Relaxed structures from a DFT study of an S vacancy near the interface of h-BN on monolayer MoS2

They can include metastable forms and reference structures, such as a clean host or a free molecule. Learned potentials proposed many of the starting structures, and made any amorphous part.

A periodic cell (B126Mo26N126S51), relaxed in r2SCAN+rVV10:
329
Lattice="11.4384 0 0 0 19.8119 0 0 0 16.3476" pbc="T T T"
S 10.333 0.673 1.512
S 7.236 1.429 1.513
S 9.435 3.706 1.526
S 10.781 8.989 1.546
S 7.676 9.761 1.525
S 4.599 10.527 1.516
S 1.529 11.282 1.515
S 9.887 12.057 1.513
S 6.805 12.826 1.505
S 3.723 13.59 1.502
S 0.645 14.355 1.504
S 9.005 15.123 1.5
S 5.924 15.89 1.5
S 2.843 16.66 1.505
S 11.205 17.425 1.506
S 8.124 18.186 1.501
S 5.039 18.965 1.508
S 1.971 19.742 1.53
S 4.135 2.266 1.554
S 1.142 3.001 1.558
S 6.279 4.482 1.561
S 0.278 5.957 1.568
S 8.547 6.722 1.55
S 5.424 7.431 1.563
S 2.423 8.168 1.562
Mo 8.564 0.152 3.061
Mo 5.48 0.926 3.073
Mo 2.41 1.702 3.109
Mo 10.767 2.444 3.08
Mo 7.667 3.193 3.082
Mo 9.89 5.462 3.095
Mo 6.774 6.221 3.119
Mo 0.667 7.727 3.121
Mo 9.001 8.505 3.091
Mo 5.91 9.263 3.082
Mo 2.85 10.018 3.079
Mo 11.209 10.791 3.076
Mo 8.121 11.556 3.066
Mo 5.042 12.32 3.06
Mo 1.965 13.08 3.059
Mo 10.323 13.848 3.057
Mo 7.243 14.615 3.054
Mo 4.163 15.378 3.054
Mo 1.083 16.142 3.057
Mo 9.442 16.908 3.054
Mo 6.362 17.676 3.054
Mo 3.285 18.441 3.066
Mo 0.205 19.204 3.067
Mo 4.561 3.991 3.152
Mo 1.576 4.726 3.155
Mo 3.709 6.935 3.156
S 10.319 0.655 4.623
S 7.244 1.409 4.624
S 9.433 3.686 4.638
S 10.765 9.025 4.646
S 7.674 9.788 4.632
S 4.602 10.551 4.625
S 1.532 11.307 4.624
S 9.883 12.075 4.619
S 6.802 12.838 4.613
S 3.724 13.597 4.611
S 0.644 14.358 4.61
S 9.002 15.125 4.608
S 5.925 15.889 4.606
S 2.844 16.649 4.612
S 11.199 17.413 4.612
S 8.124 18.178 4.609
S 5.049 18.944 4.617
S 1.963 19.702 4.631
S 4.18 2.189 4.669
S 1.073 2.954 4.671
S 6.345 4.436 4.675
S 3.281 5.215 4.724
S 0.209 5.951 4.681
S 8.563 6.732 4.652
S 5.459 7.507 4.676
S 2.428 8.257 4.676
N 8.65 0.34 7.926
B 8.923 1.755 7.942
N 2.931 10.245 7.937
B 3.204 11.66 7.931
B 0.752 12.132 7.944
N 4.566 12.132 7.932
N 2.115 12.604 7.934
B 7.289 13.075 7.943
N 11.102 13.075 7.942
N 8.651 13.547 7.933
N 6.199 14.02 7.946
B 8.923 14.963 7.932
N 10.286 15.434 7.944
N 7.833 15.906 7.939
B 8.105 17.322 7.943
N 9.468 17.793 7.94
B 9.741 19.208 7.942
B 7.288 19.68 7.949
B 4.837 0.339 8.005
B 2.386 0.81 8.016
N 6.198 0.811 7.967
N 3.748 1.282 8.011
B 11.374 1.282 7.969
N 1.297 1.754 7.991
B 6.471 2.226 7.968
N 10.285 2.227 7.954
B 4.02 2.697 7.993
N 7.833 2.699 7.959
B 1.569 3.17 7.991
N 5.382 3.17 7.985
N 2.931 3.641 7.991
B 10.557 3.643 7.99
N 0.48 4.114 7.998
B 8.106 4.114 8.005
B 5.656 4.585 8.009
N 9.468 4.586 8.022
B 3.204 5.057 7.998
N 7.017 5.057 8.033
B 0.752 5.529 8.019
N 4.566 5.528 8.011
N 2.114 6.001 8.006
B 4.839 6.943 8.017
B 2.386 7.415 7.998
N 6.2 7.415 8.05
N 3.749 7.886 7.989
B 11.373 7.887 8.042
N 1.296 8.359 8.002
B 6.473 8.83 8.031
B 4.021 9.301 7.967
B 1.569 9.773 7.967
N 5.383 9.772 7.98
B 10.556 10.245 8.006
N 0.479 10.716 7.966
B 8.106 10.716 8.003
B 5.655 11.188 7.957
N 9.467 11.188 7.99
N 7.017 11.659 7.964
B 9.74 12.603 7.95
B 4.838 13.548 7.951
B 2.387 14.02 7.966
N 3.749 14.492 7.98
B 11.375 14.491 7.954
N 1.298 14.963 7.984
B 6.471 15.435 7.96
B 4.021 15.907 8.013
B 1.571 16.378 8.016
N 5.382 16.378 8.002
N 2.932 16.849 8.046
B 10.558 16.849 7.962
N 0.481 17.321 8.005
B 5.654 17.793 8.001
B 3.203 18.264 8.046
N 7.015 18.265 7.961
B 0.753 18.735 8.008
N 4.565 18.736 8.033
N 2.114 19.207 8.041
N 11.102 19.679 7.968
B 9.74 6.001 8.06
B 7.29 6.472 8.062
N 11.101 6.473 8.054
N 8.651 6.944 8.088
B 8.923 8.358 8.073
N 10.284 8.831 8.057
N 7.833 9.301 8.052
B 7.016 11.66 11.249
N 0.753 12.132 11.248
B 4.565 12.132 11.248
B 2.114 12.604 11.246
N 9.74 12.604 11.243
N 7.289 13.075 11.24
B 11.101 13.076 11.242
N 4.838 13.547 11.239
B 8.651 13.547 11.239
N 2.387 14.019 11.239
B 6.2 14.019 11.237
B 3.748 14.491 11.238
N 11.374 14.491 11.236
B 1.297 14.962 11.237
N 8.923 14.962 11.235
N 6.472 15.434 11.235
B 10.284 15.434 11.236
N 4.021 15.906 11.236
B 7.833 15.906 11.235
N 1.569 16.377 11.238
B 5.382 16.377 11.237
B 2.931 16.849 11.24
N 10.557 16.849 11.237
B 0.48 17.321 11.241
N 8.106 17.321 11.238
N 5.655 17.793 11.242
B 9.467 17.793 11.241
N 3.204 18.265 11.246
B 7.016 18.264 11.243
N 0.752 18.736 11.249
B 4.565 18.736 11.249
N 9.74 19.208 11.249
N 4.838 0.34 11.26
B 8.65 0.339 11.255
N 2.387 0.811 11.266
B 6.199 0.811 11.262
B 3.748 1.283 11.27
N 11.374 1.283 11.266
B 1.297 1.754 11.273
N 8.923 1.754 11.266
N 6.472 2.226 11.273
B 10.285 2.226 11.272
N 4.021 2.698 11.284
B 7.833 2.698 11.274
N 1.57 3.17 11.286
B 5.382 3.17 11.284
B 2.931 3.641 11.29
N 10.557 3.641 11.282
B 0.48 4.113 11.288
N 8.106 4.113 11.282
N 5.655 4.585 11.291
B 9.468 4.585 11.283
N 3.204 5.056 11.298
B 7.016 5.056 11.287
N 0.753 5.528 11.293
B 4.565 5.528 11.294
B 2.114 6 11.294
N 9.74 6 11.285
N 7.289 6.471 11.285
B 11.102 6.471 11.287
N 4.837 6.943 11.29
B 8.651 6.943 11.281
N 2.387 7.415 11.29
B 6.199 7.415 11.283
B 3.748 7.887 11.285
N 11.374 7.887 11.281
B 1.297 8.358 11.28
N 8.923 8.358 11.274
N 6.472 8.83 11.273
B 10.285 8.83 11.272
N 4.021 9.302 11.273
B 7.833 9.302 11.267
N 1.57 9.774 11.268
B 5.382 9.773 11.266
B 2.931 10.245 11.264
N 10.557 10.245 11.261
B 0.48 10.717 11.259
N 8.106 10.717 11.255
N 5.655 11.189 11.253
B 9.468 11.189 11.253
N 3.204 11.66 11.252
B 2.114 19.208 11.254
N 7.289 19.68 11.252
B 11.102 19.679 11.254
N 2.931 16.85 14.429
B 3.203 18.264 14.446
B 4.836 0.338 14.515
B 2.386 0.81 14.524
N 6.198 0.81 14.55
N 3.747 1.282 14.541
N 9.467 4.586 14.535
N 7.017 5.057 14.547
B 9.739 6.001 14.509
B 7.289 6.472 14.512
N 11.101 6.473 14.531
N 8.65 6.943 14.474
N 6.2 7.415 14.526
B 11.372 7.888 14.527
B 8.922 8.358 14.471
B 6.472 8.83 14.511
N 10.283 8.83 14.486
N 7.833 9.301 14.473
N 5.383 9.773 14.545
B 10.555 10.245 14.511
N 0.478 10.717 14.547
B 8.105 10.716 14.5
B 5.655 11.188 14.543
N 9.466 11.188 14.507
N 7.016 11.66 14.525
B 0.752 12.133 14.549
B 9.739 12.603 14.531
B 7.288 13.076 14.533
N 11.101 13.076 14.538
B 4.837 13.549 14.526
N 8.65 13.547 14.539
B 2.386 14.02 14.51
N 6.199 14.02 14.525
N 3.748 14.492 14.492
B 11.374 14.491 14.518
N 1.298 14.963 14.487
B 8.922 14.963 14.535
B 6.47 15.435 14.507
N 10.285 15.434 14.522
B 4.02 15.907 14.457
N 7.832 15.906 14.526
B 1.57 16.378 14.457
N 5.381 16.379 14.466
B 10.558 16.849 14.51
N 0.481 17.321 14.472
B 8.105 17.321 14.528
B 5.653 17.793 14.477
N 9.468 17.792 14.535
N 7.015 18.265 14.518
B 0.753 18.735 14.489
N 4.564 18.736 14.461
N 2.114 19.207 14.47
B 9.74 19.207 14.55
B 7.287 19.679 14.548
N 11.102 19.678 14.536
N 8.65 0.339 14.575
B 11.374 1.282 14.561
N 1.297 1.754 14.564
B 8.922 1.754 14.58
B 6.471 2.226 14.575
N 10.284 2.226 14.58
B 4.02 2.697 14.588
N 7.833 2.699 14.578
B 1.569 3.169 14.594
N 5.382 3.169 14.592
N 2.931 3.641 14.615
B 10.556 3.642 14.568
N 0.479 4.114 14.586
B 8.106 4.114 14.552
B 5.655 4.585 14.588
B 3.203 5.057 14.623
B 0.751 5.529 14.581
N 4.566 5.529 14.614
N 2.114 6.001 14.616
B 4.839 6.944 14.58
B 2.386 7.416 14.597
N 3.749 7.887 14.591
N 1.296 8.359 14.568
B 4.021 9.302 14.576
B 1.568 9.774 14.569
N 2.931 10.246 14.588
B 3.203 11.661 14.569
N 4.565 12.133 14.558
N 2.114 12.605 14.554

A periodic cell (B126Mo26N126S51), relaxed in r2SCAN+rVV10:
329
Lattice="11.4384 0 0 0 19.8119 0 0 0 16.3476" pbc="T T T"
S 4.274 0.72 1.508
S 1.206 1.499 1.53
S 9.569 2.243 1.513
S 6.473 2.999 1.514
S 8.671 5.276 1.528
S 10.016 10.555 1.547
S 6.912 11.327 1.525
S 3.836 12.095 1.515
S 0.766 12.85 1.514
S 9.124 13.624 1.511
S 6.04 14.395 1.503
S 2.959 15.159 1.5
S 11.322 15.924 1.501
S 8.242 16.691 1.498
S 5.16 17.458 1.497
S 2.079 18.228 1.503
S 10.442 18.993 1.504
S 7.361 19.754 1.5
S 3.371 3.836 1.556
S 0.377 4.571 1.56
S 5.517 6.052 1.562
S 10.953 7.524 1.57
S 7.783 8.289 1.552
S 4.661 8.999 1.564
S 1.66 9.735 1.563
Mo 2.52 0.196 3.065
Mo 10.879 0.96 3.067
Mo 7.801 1.72 3.061
Mo 4.716 2.494 3.074
Mo 1.646 3.271 3.111
Mo 10.003 4.013 3.082
Mo 6.904 4.762 3.083
Mo 9.126 7.03 3.097
Mo 6.011 7.789 3.12
Mo 11.341 9.295 3.122
Mo 8.237 10.073 3.091
Mo 5.146 10.831 3.082
Mo 2.086 11.586 3.079
Mo 10.445 12.359 3.075
Mo 7.356 13.124 3.065
Mo 4.278 13.89 3.058
Mo 1.202 14.649 3.057
Mo 9.56 15.417 3.055
Mo 6.479 16.183 3.051
Mo 3.399 16.946 3.052
Mo 0.32 17.71 3.055
Mo 8.679 18.475 3.053
Mo 5.598 19.243 3.053
Mo 3.799 5.56 3.155
Mo 0.812 6.295 3.158
Mo 2.946 8.502 3.157
S 4.284 0.698 4.617
S 1.198 1.457 4.631
S 9.555 2.223 4.623
S 6.481 2.977 4.625
S 8.67 5.256 4.64
S 10.001 10.592 4.646
S 6.91 11.357 4.632
S 3.838 12.121 4.625
S 0.769 12.877 4.623
S 9.119 13.644 4.617
S 6.037 14.408 4.611
S 2.96 15.167 4.609
S 11.321 15.927 4.608
S 8.239 16.694 4.606
S 5.16 17.457 4.604
S 2.08 18.216 4.61
S 10.436 18.98 4.611
S 7.36 19.744 4.608
S 3.417 3.757 4.67
S 0.308 4.523 4.674
S 5.584 6.005 4.677
S 2.519 6.784 4.726
S 10.883 7.519 4.683
S 7.799 8.299 4.654
S 4.696 9.075 4.676
S 1.666 9.825 4.676
N 8.066 2.219 7.946
B 8.339 3.634 7.949
N 2.347 12.124 7.948
B 2.62 13.539 7.926
N 3.982 14.011 7.92
N 1.53 14.483 7.92
B 6.705 14.954 7.95
N 10.517 14.954 7.949
B 4.254 15.427 7.926
N 8.066 15.425 7.946
B 1.803 15.899 7.931
N 5.616 15.898 7.931
N 3.165 16.371 7.937
B 10.79 16.37 7.937
N 0.714 16.842 7.945
B 8.339 16.841 7.93
B 5.887 17.314 7.946
N 9.701 17.313 7.93
N 7.249 17.786 7.933
B 9.974 18.729 7.948
B 7.521 19.201 7.946
N 8.884 19.672 7.941
B 2.62 0.332 8.047
N 6.431 0.332 7.977
B 0.17 0.803 8.009
B 9.156 1.275 7.953
B 6.704 1.747 7.975
N 10.519 1.746 7.98
B 4.253 2.218 8.041
B 1.803 2.689 8.048
N 5.614 2.69 8.003
B 10.791 3.161 7.984
N 0.714 3.632 8.019
B 5.887 4.105 7.986
N 9.701 4.105 7.954
B 3.436 4.576 8.026
N 7.249 4.577 7.956
B 0.985 5.048 8.009
N 4.798 5.048 8.002
N 2.347 5.519 8.017
B 9.973 5.521 7.976
B 7.522 5.993 7.98
N 11.335 5.992 7.993
B 5.071 6.464 7.999
N 8.884 6.465 7.988
B 2.619 6.935 8.002
N 6.433 6.936 8.001
B 0.168 7.408 8.011
N 3.982 7.407 8
N 1.53 7.88 8.004
B 9.156 7.88 8.032
B 6.706 8.351 8.033
N 10.517 8.352 8.038
B 4.255 8.822 8.004
B 1.802 9.295 8
N 5.617 9.294 8.029
N 3.165 9.766 7.988
B 10.789 9.767 8.046
N 0.712 10.238 8.015
B 5.889 10.709 8.028
B 3.437 11.181 7.971
B 0.985 11.653 7.986
N 4.799 11.652 7.984
B 9.972 12.124 8.035
B 7.522 12.595 8.026
N 11.333 12.596 7.993
B 5.072 13.067 7.96
N 8.883 13.067 8.024
N 6.433 13.538 7.98
B 0.168 14.011 7.952
B 9.155 14.482 7.972
B 3.437 17.786 7.98
B 0.987 18.257 7.983
N 4.798 18.258 7.982
N 2.348 18.729 8.017
N 11.336 19.2 7.985
B 5.07 19.673 8.006
N 3.981 0.803 8.051
N 1.531 1.274 8.055
N 3.164 3.161 8.055
N 8.067 8.823 8.061
B 8.339 10.238 8.072
N 9.7 10.71 8.072
N 7.25 11.181 8.061
N 2.62 0.332 11.248
B 6.433 0.332 11.244
N 5.071 13.069 11.249
B 8.884 13.069 11.249
N 2.62 13.54 11.247
B 6.433 13.54 11.245
N 0.169 14.012 11.244
B 3.982 14.012 11.243
B 1.531 14.484 11.241
N 9.157 14.484 11.239
N 6.705 14.955 11.236
B 10.518 14.956 11.238
N 4.254 15.427 11.235
B 8.067 15.427 11.235
N 1.803 15.899 11.234
B 5.616 15.899 11.233
B 3.165 16.37 11.234
N 10.79 16.371 11.233
B 0.714 16.842 11.234
N 8.34 16.842 11.231
N 5.889 17.314 11.232
B 9.701 17.314 11.233
N 3.437 17.785 11.234
B 7.25 17.786 11.233
N 0.986 18.257 11.236
B 4.799 18.257 11.235
B 2.348 18.729 11.239
N 9.973 18.729 11.236
N 7.523 19.201 11.237
B 11.335 19.201 11.241
N 5.072 19.672 11.242
B 8.884 19.673 11.241
N 0.169 0.804 11.251
B 3.982 0.804 11.251
B 1.531 1.276 11.257
N 9.156 1.276 11.251
N 6.706 1.748 11.255
B 10.518 1.747 11.258
N 4.255 2.219 11.264
B 8.067 2.219 11.259
N 1.803 2.691 11.271
B 5.616 2.691 11.266
B 3.165 3.163 11.275
N 10.79 3.163 11.272
B 0.714 3.634 11.279
N 8.34 3.634 11.271
N 5.889 4.106 11.278
B 9.701 4.106 11.277
N 3.437 4.578 11.289
B 7.25 4.578 11.278
N 0.986 5.05 11.292
B 4.799 5.05 11.288
B 2.348 5.521 11.295
N 9.974 5.521 11.287
N 7.523 5.993 11.286
B 11.335 5.993 11.293
N 5.071 6.465 11.294
B 8.884 6.465 11.287
N 2.62 6.936 11.301
B 6.433 6.937 11.289
N 0.169 7.408 11.296
B 3.982 7.408 11.296
B 1.531 7.88 11.297
N 9.157 7.88 11.287
N 6.705 8.351 11.286
B 10.518 8.351 11.288
N 4.254 8.823 11.29
B 8.067 8.823 11.282
N 1.803 9.295 11.289
B 5.616 9.295 11.283
B 3.165 9.767 11.284
N 10.791 9.766 11.281
B 0.714 10.238 11.279
N 8.339 10.238 11.273
N 5.888 10.71 11.27
B 9.701 10.71 11.27
N 3.437 11.182 11.27
B 7.25 11.182 11.265
N 0.986 11.653 11.265
B 4.799 11.653 11.263
B 2.348 12.125 11.261
N 9.974 12.125 11.258
N 7.522 12.597 11.252
B 11.335 12.597 11.255
B 2.619 0.332 14.445
N 3.981 0.804 14.443
N 6.431 0.332 14.502
B 0.169 0.803 14.49
N 1.53 1.275 14.459
B 9.156 1.275 14.544
B 6.703 1.747 14.528
N 10.518 1.746 14.531
B 4.253 2.218 14.486
B 1.802 2.689 14.504
N 5.614 2.69 14.521
N 3.163 3.162 14.51
B 9.156 7.88 14.543
B 6.706 8.351 14.543
N 10.517 8.352 14.55
N 8.067 8.823 14.504
N 5.616 9.294 14.545
B 10.789 9.767 14.523
B 8.339 10.238 14.472
B 5.889 10.709 14.511
N 9.7 10.709 14.47
N 7.249 11.18 14.462
B 0.984 11.653 14.545
N 4.799 11.652 14.534
B 9.972 12.124 14.477
B 7.521 12.595 14.47
N 11.333 12.596 14.511
B 5.071 13.067 14.53
N 8.883 13.067 14.465
N 6.433 13.539 14.499
B 0.167 14.011 14.53
B 9.155 14.482 14.5
B 6.704 14.954 14.517
N 10.517 14.954 14.521
B 4.254 15.427 14.54
N 8.066 15.426 14.516
B 1.802 15.899 14.535
N 5.615 15.899 14.53
N 3.164 16.371 14.526
B 10.79 16.37 14.526
N 0.714 16.843 14.518
B 8.338 16.841 14.53
B 5.887 17.314 14.514
N 9.7 17.313 14.531
B 3.436 17.787 14.484
N 7.249 17.786 14.527
B 0.986 18.258 14.485
N 4.798 18.258 14.48
N 2.348 18.729 14.454
B 9.974 18.729 14.521
B 7.521 19.201 14.524
N 11.335 19.2 14.49
B 5.07 19.673 14.471
N 8.884 19.672 14.534
N 8.066 2.218 14.563
B 10.79 3.161 14.559
N 0.713 3.632 14.552
B 8.338 3.633 14.585
B 5.887 4.104 14.566
N 9.701 4.105 14.594
B 3.436 4.576 14.571
N 7.249 4.577 14.592
B 0.985 5.048 14.593
N 4.797 5.048 14.584
N 2.347 5.52 14.613
B 9.973 5.521 14.593
B 7.522 5.993 14.586
N 11.334 5.992 14.601
B 5.071 6.464 14.6
N 8.884 6.465 14.579
B 2.619 6.936 14.626
N 6.433 6.936 14.581
B 0.168 7.408 14.595
N 3.982 7.407 14.619
N 1.53 7.88 14.62
B 4.255 8.823 14.59
B 1.802 9.295 14.594
N 3.165 9.766 14.593
N 0.712 10.238 14.554
B 3.437 11.181 14.567
N 2.347 12.125 14.568
B 2.619 13.54 14.563
N 3.982 14.011 14.559
N 1.529 14.484 14.557

A periodic cell (B126Mo26N126S51, charge +1, net moment 1 μB), relaxed in r2SCAN+rVV10:
329
Lattice="11.4384 0 0 0 19.8119 0 0 0 16.3476" pbc="T T T"
S 4.475 0.769 1.511
S 1.407 1.551 1.528
S 9.768 2.292 1.514
S 6.673 3.05 1.514
S 8.873 5.331 1.527
S 7.98 8.353 1.546
S 10.216 10.62 1.543
S 7.118 11.394 1.526
S 4.037 12.162 1.518
S 0.962 12.917 1.518
S 9.325 13.688 1.515
S 6.244 14.457 1.508
S 3.16 15.221 1.506
S 0.083 15.984 1.507
S 8.443 16.75 1.505
S 5.362 17.515 1.504
S 2.28 18.283 1.508
S 10.643 19.048 1.509
S 7.561 19.808 1.504
S 3.574 3.882 1.552
S 0.571 4.621 1.556
S 5.722 6.105 1.557
S 11.144 7.585 1.565
S 4.864 9.068 1.56
S 1.857 9.805 1.559
Mo 2.721 0.254 3.067
Mo 11.081 1.017 3.069
Mo 7.998 1.777 3.061
Mo 4.914 2.546 3.069
Mo 1.847 3.329 3.106
Mo 10.202 4.064 3.075
Mo 7.107 4.82 3.075
Mo 4.007 5.606 3.139
Mo 0.997 6.348 3.143
Mo 9.321 7.092 3.089
Mo 6.207 7.846 3.113
Mo 3.147 8.578 3.143
Mo 0.103 9.353 3.115
Mo 8.438 10.132 3.088
Mo 5.351 10.893 3.078
Mo 2.282 11.65 3.075
Mo 10.644 12.419 3.076
Mo 7.559 13.187 3.069
Mo 4.48 13.95 3.062
Mo 1.404 14.71 3.062
Mo 9.762 15.477 3.062
Mo 6.681 16.243 3.058
Mo 3.601 17.006 3.058
Mo 0.521 17.768 3.061
Mo 8.88 18.533 3.058
Mo 5.801 19.3 3.058
S 4.486 0.757 4.617
S 1.401 1.519 4.63
S 9.755 2.281 4.622
S 6.679 3.036 4.621
S 8.869 5.314 4.631
S 7.994 8.356 4.645
S 10.203 10.648 4.642
S 7.112 11.415 4.63
S 4.038 12.18 4.623
S 0.969 12.936 4.623
S 9.322 13.702 4.621
S 6.24 14.467 4.616
S 3.162 15.226 4.614
S 0.084 15.986 4.614
S 8.441 16.753 4.612
S 5.362 17.516 4.611
S 2.282 18.275 4.616
S 10.637 19.04 4.616
S 7.56 19.804 4.612
S 3.619 3.814 4.665
S 0.507 4.581 4.668
S 5.782 6.06 4.67
S 2.717 6.842 4.698
S 11.08 7.577 4.676
S 4.894 9.135 4.671
S 1.864 9.887 4.671
B 6.642 1.729 7.948
N 8.005 2.201 7.931
B 8.277 3.616 7.94
N 7.187 4.56 7.94
N 2.286 12.106 7.937
B 2.558 13.522 7.925
B 0.106 13.994 7.935
N 3.92 13.993 7.931
N 1.468 14.466 7.914
N 10.455 14.937 7.936
B 4.192 15.409 7.937
N 8.004 15.408 7.94
B 1.741 15.882 7.943
N 5.553 15.881 7.935
B 10.729 16.353 7.947
B 8.277 16.824 7.934
B 5.825 17.297 7.945
N 9.639 17.296 7.944
N 7.187 17.768 7.93
B 7.46 19.183 7.942
B 2.557 0.314 8.046
N 6.369 0.315 7.953
B 0.107 0.785 8.026
N 3.919 0.786 8.026
B 9.095 1.257 7.958
N 10.456 1.728 7.991
B 4.191 2.2 8.008
B 1.74 2.671 8.036
N 5.552 2.673 7.963
N 3.101 3.144 8.023
B 10.728 3.143 7.987
N 0.651 3.615 8.011
B 5.825 4.088 7.96
N 9.639 4.088 7.953
B 3.374 4.559 8
B 0.923 5.03 7.996
N 4.736 5.031 7.978
N 2.285 5.502 7.994
B 9.911 5.503 7.975
B 7.46 5.976 7.98
N 11.272 5.975 7.983
B 5.009 6.447 7.998
N 8.822 6.448 7.988
B 2.558 6.918 7.993
N 6.371 6.919 8.009
B 0.106 7.391 7.997
N 3.92 7.39 8.002
N 1.468 7.862 7.988
B 9.093 7.863 8.029
B 6.643 8.334 8.047
N 10.455 8.334 8.02
B 4.193 8.805 8.017
B 1.74 9.277 7.987
N 3.103 9.748 7.991
B 10.727 9.749 8.02
N 0.65 10.22 7.985
B 5.827 10.692 8.044
N 9.638 10.692 8.044
B 3.376 11.163 7.977
B 0.923 11.635 7.96
N 4.737 11.634 7.999
B 9.91 12.107 8.004
B 7.459 12.578 8.021
N 11.271 12.578 7.957
B 5.009 13.05 7.972
N 8.821 13.05 8
N 6.371 13.521 7.983
B 9.093 14.465 7.958
B 6.643 14.936 7.951
N 3.103 16.354 7.95
N 0.652 16.825 7.965
B 3.374 17.768 7.989
B 0.924 18.239 8.007
N 4.736 18.24 7.977
N 2.285 18.711 8.03
B 9.912 18.711 7.969
N 11.273 19.182 8.012
B 5.008 19.655 7.988
N 8.822 19.654 7.95
N 1.468 1.257 8.056
N 8.005 8.806 8.063
N 5.554 9.277 8.05
B 8.277 10.221 8.066
N 7.187 11.163 8.063
N 2.56 0.313 11.249
B 6.373 0.313 11.246
B 6.373 13.521 11.248
N 0.109 13.993 11.246
B 3.922 13.992 11.247
B 1.471 14.464 11.244
N 9.097 14.464 11.242
N 6.645 14.936 11.24
B 10.458 14.936 11.241
N 4.194 15.407 11.239
B 8.007 15.408 11.238
N 1.743 15.879 11.238
B 5.556 15.879 11.238
B 3.105 16.351 11.238
N 10.73 16.351 11.237
B 0.654 16.823 11.238
N 8.279 16.823 11.235
N 5.829 17.294 11.236
B 9.641 17.294 11.236
N 3.377 17.766 11.238
B 7.19 17.766 11.236
N 0.926 18.238 11.239
B 4.739 18.238 11.239
B 2.288 18.709 11.242
N 9.913 18.709 11.239
N 7.462 19.181 11.24
B 11.275 19.181 11.243
N 5.012 19.653 11.244
B 8.824 19.653 11.243
N 0.109 0.785 11.251
B 3.922 0.784 11.252
B 1.471 1.256 11.256
N 9.096 1.256 11.251
N 6.645 1.728 11.255
B 10.458 1.728 11.257
N 4.194 2.2 11.264
B 8.007 2.199 11.258
N 1.743 2.672 11.269
B 5.556 2.671 11.265
B 3.105 3.143 11.273
N 10.73 3.143 11.269
B 0.654 3.615 11.276
N 8.28 3.615 11.269
N 5.829 4.087 11.276
B 9.641 4.086 11.274
N 3.378 4.558 11.286
B 7.19 4.558 11.277
N 0.926 5.03 11.288
B 4.739 5.03 11.286
B 2.288 5.502 11.291
N 9.914 5.502 11.283
N 7.463 5.973 11.284
B 11.275 5.973 11.288
N 5.011 6.445 11.292
B 8.824 6.445 11.284
N 2.56 6.917 11.298
B 6.373 6.917 11.287
N 0.109 7.388 11.292
B 3.922 7.389 11.294
B 1.471 7.86 11.293
N 9.097 7.86 11.284
N 6.645 8.332 11.284
B 10.458 8.332 11.285
N 4.194 8.804 11.29
B 8.007 8.804 11.28
N 1.743 9.275 11.288
B 5.556 9.275 11.282
B 3.105 9.747 11.283
N 10.731 9.747 11.278
B 0.654 10.219 11.277
N 8.28 10.219 11.271
N 5.828 10.691 11.271
B 9.641 10.691 11.269
N 3.377 11.162 11.271
B 7.19 11.162 11.265
N 0.926 11.634 11.266
B 4.739 11.634 11.265
B 2.288 12.106 11.262
N 9.914 12.106 11.258
N 7.463 12.578 11.254
B 11.275 12.578 11.256
N 5.011 13.049 11.252
B 8.824 13.049 11.251
N 2.56 13.521 11.25
B 2.558 0.315 14.45
N 2.286 18.713 14.448
N 6.37 0.315 14.531
B 0.107 0.786 14.473
N 3.919 0.787 14.472
N 1.468 1.259 14.457
B 9.095 1.258 14.539
N 10.457 1.729 14.517
B 4.191 2.201 14.518
B 1.74 2.672 14.511
N 3.102 3.145 14.536
B 9.094 7.864 14.537
B 6.644 8.335 14.526
N 8.005 8.806 14.494
N 5.554 9.277 14.526
B 10.727 9.751 14.541
B 8.277 10.221 14.475
B 5.827 10.693 14.496
N 9.638 10.693 14.493
N 7.188 11.164 14.461
N 4.737 11.635 14.522
B 9.91 12.108 14.508
B 7.46 12.579 14.48
B 5.01 13.051 14.524
N 8.821 13.051 14.494
N 6.371 13.522 14.504
B 9.094 14.466 14.522
B 6.643 14.938 14.524
N 10.455 14.938 14.542
B 4.192 15.411 14.538
N 8.004 15.409 14.533
B 1.741 15.883 14.532
N 5.553 15.882 14.536
N 3.103 16.355 14.522
B 10.729 16.354 14.525
N 0.652 16.826 14.508
B 8.277 16.825 14.535
B 5.825 17.297 14.524
N 9.64 17.297 14.525
B 3.375 17.77 14.483
N 7.188 17.769 14.539
B 0.925 18.241 14.468
N 4.736 18.241 14.495
B 9.912 18.712 14.505
B 7.46 19.184 14.534
N 11.274 19.184 14.468
B 5.008 19.656 14.495
N 8.823 19.655 14.529
B 6.642 1.729 14.555
N 8.005 2.201 14.577
N 5.552 2.673 14.56
B 10.729 3.144 14.55
N 0.652 3.616 14.553
B 8.277 3.616 14.589
B 5.826 4.088 14.587
N 9.639 4.088 14.588
B 3.374 4.559 14.586
N 7.188 4.561 14.603
B 0.924 5.031 14.593
N 4.736 5.032 14.602
N 2.285 5.503 14.62
B 9.911 5.504 14.586
B 7.46 5.976 14.58
N 11.273 5.976 14.602
B 5.01 6.447 14.599
N 8.822 6.449 14.571
B 2.558 6.919 14.626
N 6.371 6.92 14.573
B 0.106 7.392 14.596
N 3.92 7.391 14.62
N 1.468 7.863 14.623
N 10.455 8.335 14.558
B 4.193 8.806 14.578
B 1.741 9.278 14.598
N 3.104 9.749 14.588
N 0.65 10.222 14.577
B 3.376 11.165 14.562
B 0.923 11.637 14.571
N 2.286 12.108 14.582
N 11.271 12.58 14.552
B 2.558 13.524 14.57
B 0.106 13.995 14.555
N 3.92 13.995 14.557
N 1.468 14.468 14.57
